Relaxed structures: amorphous Fe64Ta20B16

A learned potential made each cell by melting and quenching, and DFT then relaxed it at 0 K.

A cell of the glass, with its volume free (16 B, 64 Fe and 20 Ta atoms), relaxed in r2SCAN:
100
Lattice="10.6072 0 0 0 10.6072 0 0 0 10.6072" pbc="T T T"
B 10.143 7.005 0.117
B 4.056 0.92 0.417
Fe 7.232 3.27 0.526
Fe 10.066 9.352 0.507
Ta 2.263 9.993 0.493
Ta 0.224 1.453 0.662
B 1.008 5.833 0.765
Fe 5.755 7.232 0.809
Fe 2.482 2.24 1.014
Fe 8.336 7.551 1.024
Fe 8.431 0.802 1.079
Fe 6.996 9.441 1.095
Fe 9.604 5.392 1.227
Fe 5.963 0.92 1.255
B 0.622 3.834 1.385
Fe 2.675 4.508 1.44
Ta 2.937 7.176 1.538
Fe 4.544 9.473 1.496
Ta 4.827 3.184 1.73
B 4.684 5.566 1.765
Fe 9.238 3.267 1.935
Fe 0.413 7.745 2.024
B 3.6 0.867 2.125
Ta 6.966 5.268 2.352
B 1.799 0.879 2.471
Fe 0.18 10.23 2.65
B 6.982 7.774 2.66
Fe 7.136 2.393 2.773
Fe 8.583 9.274 2.882
B 7.262 0.347 2.994
Fe 0.582 2.533 3.079
Fe 9.165 1.165 3.305
B 9.119 5.091 3.289
Ta 0.907 5.266 3.258
Fe 8.929 7.009 3.282
Fe 4.937 7.312 3.285
Ta 2.746 9.569 3.418
Fe 3.743 5.168 3.513
Fe 5.891 9.496 3.463
Fe 5.172 1.099 3.626
Ta 2.914 2.519 3.889
Fe 5.737 3.729 4.211
Fe 2.46 7.164 4.197
Ta 8.828 3.313 4.579
Ta 10.593 8.355 4.641
Ta 0.684 0.777 5.035
Fe 7.661 5.646 4.981
Fe 7.069 1.333 5.127
Ta 7.074 8.194 5.147
Fe 8.761 10.27 5.065
Fe 10.015 5.895 5.235
Fe 3.387 0.275 5.452
Ta 5.102 5.957 5.546
Fe 4.134 8.467 5.538
Fe 3.181 4.357 5.7
Fe 4.829 2.211 5.765
Ta 0.73 3.562 5.878
Fe 1.73 6.142 6.173
Fe 1.799 9.224 6.162
Fe 6.872 3.72 6.313
Fe 5.487 10.356 6.349
Fe 2.648 2.03 6.763
Fe 10.155 9.859 6.977
Ta 9.037 1.956 7.14
Fe 8.394 7.389 7.168
Ta 9.045 4.901 7.273
Fe 0.235 7.516 7.391
Fe 6.4 1.649 7.569
Fe 5.498 8.13 7.566
Ta 7.686 9.92 7.645
B 4.409 1.323 7.725
Fe 6.511 5.844 7.66
Fe 3.903 6.093 7.812
Fe 3.358 10.15 7.798
Ta 4.638 3.709 7.905
Fe 2.105 4.187 7.975
Fe 2.657 8.018 7.973
Fe 0.788 1.628 8.203
B 0.07 3.555 8.21
B 1.726 6.25 8.237
Fe 7.161 3.625 8.721
Fe 1.08 9.824 8.805
Fe 9.62 0.343 9.248
Fe 0.078 5.551 9.241
B 5.533 6.674 9.245
Fe 9.386 8.241 9.157
Fe 2.933 1.646 9.277
Ta 5.298 10.342 9.436
Fe 6.949 8.133 9.452
Fe 7.506 1.323 9.597
Fe 9.343 3.187 9.768
Fe 5.256 2.338 9.875
Fe 2.77 5.69 9.915
Ta 7.912 5.763 9.92
Fe 4.089 8.006 9.854
Fe 1.294 7.67 9.985
B 8.046 9.83 10.008
B 3.413 3.599 10.116
Fe 1.245 3.651 10.066
Fe 5.166 4.985 10.377

A cell of the glass, with its volume free (16 B, 64 Fe and 20 Ta atoms), relaxed in r2SCAN:
100
Lattice="10.6514 0 0 0 10.6514 0 0 0 10.6514" pbc="T T T"
Fe 5.601 6.876 0.028
Fe 2.614 0.842 0.078
B 1.277 9.663 0.271
Fe 4.014 4.913 0.531
Ta 4.883 10.008 0.491
Fe 9.891 9.565 0.678
Fe 6.177 4.037 0.837
Fe 1.66 5.213 0.873
Ta 9.798 5.611 0.888
Fe 0.736 7.729 1.124
Fe 9.284 1.357 1.195
B 4.36 1.531 1.24
Fe 2.665 2.862 1.288
Fe 7.552 10.29 1.343
Fe 8.449 3.548 1.437
Fe 7.379 6.005 1.537
B 4.358 7.955 1.526
Fe 2.699 9.345 1.712
Fe 6.571 1.741 1.837
Fe 6.326 8.279 1.886
Ta 0.921 0.659 2.001
Fe 5.071 6.071 2.311
Fe 2.732 6.906 2.362
Ta 8.934 8.026 2.43
Fe 4.679 3.299 2.619
Ta 0.314 3.581 2.622
Fe 2.725 4.617 3.037
Fe 0.54 6.163 3.108
Ta 4.308 0.823 3.33
Fe 8.733 2.584 3.437
Fe 6.695 4.234 3.434
Fe 8.893 5.262 3.359
Fe 0.892 8.716 3.444
Ta 9.032 0.024 3.523
Fe 6.565 9.913 3.599
B 2.324 10.326 3.723
Fe 2.056 2.105 3.834
Ta 4.085 8.696 3.799
B 10.531 1.884 4.098
Ta 6.826 7.021 4.085
Fe 6.714 1.739 4.397
Fe 4.471 5.452 4.485
Fe 2.199 6.761 4.737
B 8.082 8.828 4.835
Fe 0.638 0.202 4.891
Fe 3.895 2.983 5.041
B 7.943 3.432 5.097
Ta 9.944 7.271 5.149
Fe 1.672 4.55 5.222
Fe 9.983 4.012 5.32
Fe 8.095 5.466 5.561
Fe 2.03 8.996 5.61
Fe 5.982 8.804 5.733
Fe 2.912 0.616 5.764
Fe 9.056 1.664 5.788
Fe 5.242 0.672 5.884
Fe 6.007 3.604 5.901
Fe 0.938 2.319 5.97
Fe 9.713 9.592 6.035
Fe 7.481 10.521 6.02
Fe 4.012 7.445 6.154
B 4.138 9.556 6.231
Fe 3.528 5.142 6.658
B 2.536 3.368 6.841
Ta 6.106 6.014 6.79
B 10.606 0.693 6.98
Fe 7.824 8.015 7.047
Fe 8.029 3.83 7.261
Fe 9.665 5.927 7.299
Fe 4.369 2.765 7.45
B 2.949 9.663 7.446
Fe 6.694 1.798 7.54
Fe 0.753 4.325 7.549
Ta 1.896 7.19 7.646
Fe 0.873 9.686 7.621
Fe 9.962 2.344 7.969
Fe 8.8 0.057 8.142
Ta 2.015 1.542 8.239
Fe 4.42 0.478 8.251
Fe 9.84 8.249 8.332
Ta 4.96 8.624 8.341
Fe 4.429 6.169 8.656
B 6.494 6.946 8.794
Fe 9.389 4.322 9.102
Ta 2.701 4.367 9.133
Fe 6.306 4.563 9.068
Fe 6.602 0.178 9.331
Fe 8.344 6.349 9.347
Fe 2.59 9.567 9.391
Fe 0.504 6.176 9.473
Fe 0.131 0.416 9.668
B 0.786 8.439 9.665
Ta 7.945 2.335 9.836
Ta 4.888 2.373 9.922
Ta 7.569 8.623 10.037
B 8.629 0.139 10.268
Ta 0.449 2.954 10.423
Ta 2.97 7.354 10.37
B 9.774 7.671 10.377
B 7.851 4.7 10.477

A cell of the glass, with its volume free (16 B, 64 Fe and 20 Ta atoms), relaxed in r2SCAN:
100
Lattice="10.6248 0 0 0 10.6248 0 0 0 10.6248" pbc="T T T"
B 6.94 9.37 0.035
Fe 0.145 4.365 0.088
Fe 6.659 5.249 0.057
Fe 4.851 9.367 0.276
Fe 2.462 5.521 0.606
B 8.954 5.479 0.551
Fe 8.464 3.473 0.754
Fe 1.019 9.557 0.765
Ta 0.242 6.945 0.967
Fe 6.203 2.829 1.08
Ta 8.982 9.396 1.177
Fe 2.015 3.222 1.406
Ta 10.36 1.67 1.535
Ta 6.199 7.556 1.53
Ta 6.239 0.182 1.939
Fe 4.132 1.967 1.869
Fe 3.329 10.131 1.887
B 7.799 2.017 1.973
Ta 4.718 4.819 2.076
Fe 2.611 7.814 2.133
Fe 10.089 4.601 2.346
Fe 7.364 4.637 2.389
Fe 8.524 6.703 2.367
Fe 2.024 5.369 2.91
Fe 2.031 1.066 2.988
Fe 8.577 0.576 3.077
Fe 4.941 8.989 3.051
B 8.906 2.775 3.163
Ta 0.434 9.37 3.2
Fe 7.699 8.729 3.37
Fe 0.985 3.221 3.638
Fe 10.499 6.78 3.638
Fe 3.56 3.228 3.701
Fe 4.084 6.759 3.656
Ta 6.429 2.753 3.966
Fe 6.426 6.051 4.086
Fe 4.466 0.897 4.162
Fe 10.531 1.256 4.218
Fe 6.73 0.057 4.478
B 0.576 5.013 4.476
Ta 8.837 4.664 4.629
Ta 3.139 9.321 4.74
Fe 1.981 6.96 4.866
Fe 5.85 8.257 4.98
Fe 8.433 7.254 5.075
Fe 8.631 2.106 5.272
Fe 2.58 4.681 5.266
Ta 8.994 10.034 5.385
Fe 0.011 8.257 5.501
B 5.211 10.079 5.635
Ta 2.296 1.879 5.658
Fe 1.099 10.278 5.662
Fe 4.709 3.067 6.087
Fe 0.161 3.254 6.056
Fe 4.177 6.942 6.107
B 4.024 0.516 6.292
B 10.401 1.164 6.286
Fe 6.589 4.699 6.275
B 7.14 2.787 6.511
Fe 6.046 1.085 6.576
Ta 0.188 5.826 6.598
B 8.389 5.885 6.693
Fe 6.543 6.99 6.728
Fe 6.982 9.418 6.874
B 2.596 5.975 7.057
Fe 4.509 9.112 7.33
Fe 2.346 3.873 7.391
Fe 8.738 3.959 7.37
Ta 1.727 8.178 7.378
Fe 8.902 7.838 7.531
Fe 10.394 9.976 7.612
Ta 8.521 1.151 7.735
Fe 2.617 10.511 7.714
Fe 0.955 1.554 8.085
Ta 4.633 5.002 8.138
Fe 3.982 1.887 8.201
B 3.61 7.05 8.223
Fe 0.207 3.83 8.426
Fe 7.415 5.712 8.508
Fe 6.221 0.007 8.843
Ta 6.644 2.98 8.905
Fe 1.76 5.912 9.028
Fe 9.843 6.06 9.019
Ta 5.994 7.884 9.02
Fe 8.352 9.535 9.129
B 1.236 9.893 9.138
B 4.138 10.348 9.126
Fe 10.509 8.339 9.513
Fe 9.367 2.477 9.567
Fe 2.324 3.481 9.605
B 8.651 4.411 9.585
Fe 10.275 0.333 9.912
Ta 2.806 8.389 9.979
B 0.685 2.356 10.144
Fe 8.222 7.346 10.342
Ta 2.447 0.885 10.409
Fe 5.056 1.194 10.41
Fe 4.453 3.667 10.394
Fe 4.426 6.404 10.383
Fe 7.83 0.988 10.603

A cell of the glass, with its volume free (16 B, 64 Fe and 20 Ta atoms), relaxed in r2SCAN:
100
Lattice="10.6031 0 0 0 10.6031 0 0 0 10.6031" pbc="T T T"
B 0.53 4.895 0.149
Ta 6.992 5.98 0.2
Fe 2.677 0.091 0.301
B 7.436 1.782 0.346
Fe 0.066 2.908 0.252
Fe 6.831 10.416 0.273
Ta 3.811 6.448 0.444
Fe 2.375 2.4 0.861
Ta 4.828 1.675 1.123
Fe 6.655 3.578 1.336
Fe 9.649 8.879 1.494
Fe 9.012 2.112 1.554
Fe 2.093 4.666 1.612
Ta 0.695 6.824 1.623
Ta 0.422 0.507 1.736
Fe 9.448 4.542 1.68
Ta 4.583 9.285 1.802
Fe 2.031 8.945 1.851
Fe 8.572 6.809 1.983
Fe 7.194 8.809 2.04
Fe 4.44 4.593 2.263
Fe 5.722 6.734 2.258
Fe 2.843 0.82 2.64
Ta 7.055 0.957 2.594
B 7.529 5.176 2.555
B 3.12 3.028 2.852
Fe 1.113 2.826 3.025
B 7.869 3.448 2.978
Fe 3.483 7.066 3.003
B 0.476 9.111 3.251
Fe 4.95 2.561 3.573
Fe 0.274 5.041 3.553
Fe 4.937 0.224 3.774
Ta 8.944 9.962 3.793
Fe 6.224 4.484 3.892
Fe 9.72 7.445 3.949
Ta 9.548 2.287 4.03
Fe 1.465 7.312 3.951
Ta 7.216 7.069 4.222
Fe 2.702 9.544 4.216
Fe 0.717 0.518 4.347
Fe 8.711 4.785 4.53
Fe 5.009 8.567 4.495
Ta 2.749 4.764 4.565
Fe 4.903 6.141 4.716
Fe 7.04 2.297 4.795
Ta 2.806 1.778 5.024
B 5.17 1.404 5.465
Fe 0.541 3.707 5.7
Fe 0.424 6.11 5.73
Ta 0.37 8.998 5.72
B 4.175 10.384 5.671
Fe 4.722 3.422 5.796
Fe 2.938 7.529 5.783
Fe 6.376 10.283 5.755
Fe 8.68 6.751 6.136
Fe 8.426 8.96 6.064
Fe 8.693 0.652 6.162
Fe 8.874 3.003 6.463
Ta 6.769 4.81 6.46
Fe 0.297 1.444 6.649
B 9.39 4.98 6.59
Fe 6.441 7.494 6.714
Fe 2.241 10.487 6.798
Fe 4.164 5.757 6.864
Fe 6.61 2.054 7.07
Fe 2.348 2.906 7.317
Fe 4.44 1.003 7.397
Fe 1.927 5.439 7.444
Ta 4.466 8.853 7.582
B 8.196 8.03 7.886
Fe 1.875 8.348 7.913
Ta 10.323 7.069 8.001
Fe 9.814 9.886 8.039
Fe 4.674 3.675 8.106
B 7.861 3.53 8.198
Ta 7.043 10.105 8.28
Ta 10.404 4.028 8.454
Fe 8.083 5.834 8.467
Fe 8.852 1.661 8.571
B 3.374 6.962 8.579
Fe 5.435 6.103 8.794
B 6.779 7.637 8.774
B 2.857 10.264 8.816
B 3.505 5.277 8.924
B 6.544 4.335 9.006
Ta 0.925 1.237 9.197
Fe 3.507 1.837 9.369
Fe 6.153 2.122 9.418
Fe 2.189 3.924 9.679
Fe 1.566 6.349 9.672
Fe 4.795 10.437 9.718
Fe 8.461 8.326 10.013
Fe 3.188 8.549 10.036
Ta 0.649 9.009 10.075
Fe 8.29 3.66 10.177
Fe 9.654 6.258 10.339
Fe 5.747 8.287 10.342
Fe 4.719 4.083 10.422
Fe 9.142 0.231 10.463
